Relaxed structures: P63mc AlN(10-10) on P63mc BeO(10-10)

3 cells of AlN(10-10) on 4 of BeO(10-10), with [0001] along [1-21-3]; the film is strained by +4.4% and −2.8% in the plane and −0.1% along its normal. The learned potential PET-MAD placed the film on the substrate, for up to three pairs of terminations. DFT then relaxed up to 6 Å on each side of the interface, with the rest of the substrate held and the rest of the film rigid, and the same atoms of each slab alone.

The strained slab of P63mc AlN(10-10) alone (42 Al and 42 N atoms), relaxed in r2SCAN+rVV10:
84
Lattice="2.6887 4.3662 0 -8.0661 4.3662 0 0 0 30.24" pbc="T T F"
N -2.239 1.448 6.679
N -4.927 2.903 6.679
N -7.616 4.358 6.679
Al -0.488 4.336 6.876
Al -3.177 5.792 6.876
Al -5.866 7.247 6.876
Al -0.581 1.281 7.436
Al -3.27 2.736 7.436
Al -5.958 4.191 7.436
N 0.462 2.905 7.505
N -2.227 4.36 7.505
N -4.915 5.815 7.505
N -0.878 0.754 9.305
N -3.566 2.209 9.305
Al 0.793 3.505 9.34
N -6.255 3.665 9.305
Al -1.895 4.96 9.34
Al -4.584 6.415 9.34
Al -1.911 2.027 10.189
Al -4.6 3.483 10.189
N -0.877 3.661 10.205
Al -7.289 4.938 10.189
N -3.565 5.116 10.205
N -6.254 6.572 10.205
N -2.221 1.483 11.982
N -4.91 2.939 11.982
Al -0.558 4.221 11.989
N -7.599 4.394 11.982
Al -3.247 5.677 11.989
Al -5.936 7.132 11.989
Al -0.558 1.311 12.886
Al -3.247 2.766 12.886
N 0.468 2.939 12.893
Al -5.936 4.222 12.886
N -2.221 4.394 12.893
N -4.91 5.85 12.893
N -0.877 0.756 14.664
N -3.566 2.211 14.664
Al 0.786 3.494 14.671
N -6.254 3.667 14.664
Al -1.903 4.949 14.671
Al -4.591 6.405 14.671
Al -1.903 2.038 15.568
Al -4.591 3.494 15.568
N -0.877 3.667 15.575
Al -7.28 4.949 15.568
N -3.565 5.122 15.575
N -6.254 6.577 15.575
N -2.221 1.483 17.346
N -4.91 2.939 17.346
N -7.599 4.394 17.346
Al -0.558 4.221 17.353
Al -3.247 5.677 17.353
Al -5.936 7.132 17.353
Al -0.558 1.311 18.25
Al -3.247 2.766 18.25
N 0.468 2.939 18.257
Al -5.936 4.222 18.25
N -2.221 4.394 18.257
N -4.91 5.85 18.257
N -0.88 0.748 20.034
N -3.568 2.204 20.034
Al 0.778 3.482 20.042
N -6.257 3.659 20.034
Al -1.911 4.937 20.042
Al -4.599 6.393 20.042
Al -1.895 2.052 20.89
Al -4.584 3.507 20.89
N -0.878 3.664 20.928
Al -7.273 4.963 20.89
N -3.567 5.12 20.928
N -6.255 6.575 20.928
N -2.229 1.448 22.734
N -4.918 2.903 22.734
N -7.606 4.359 22.734
Al -0.579 4.19 22.793
Al -3.268 5.645 22.793
Al -5.956 7.101 22.793
Al -0.492 1.421 23.357
Al -3.18 2.877 23.357
Al -5.869 4.332 23.357
N 0.451 2.899 23.546
N -2.238 4.354 23.546
N -4.927 5.81 23.546
